Relaxed crystal structures

MgIrO4 (Cmmm), relaxed in PBE0:
{"group": "Cmmm", "cell": {"a": 6.562, "b": 6.374, "c": 3.092}, "sites": [["Ir", "2a", 0, 0, 0], ["Mg", "2c", 0.5, 0, 0.5], ["O", "4h", 0.1873, 0, 0.5], ["O", "4i", 0, 0.2827, 0]]}

Cr3MnAl2 (P4mm), no spin, relaxed in r2SCAN:
{"group": "P4mm", "cell": {"a": 2.886, "c": 8.691}, "sites": [["Cr", "1a", 0, 0, 0], ["Cr", "1a", 0, 0, 0.3698], ["Cr", "1b", 0.5, 0.5, 0.5008], ["Mn", "1b", 0.5, 0.5, 0.8642], ["Al", "1a", 0, 0, 0.6863], ["Al", "1b", 0.5, 0.5, 0.184]]}
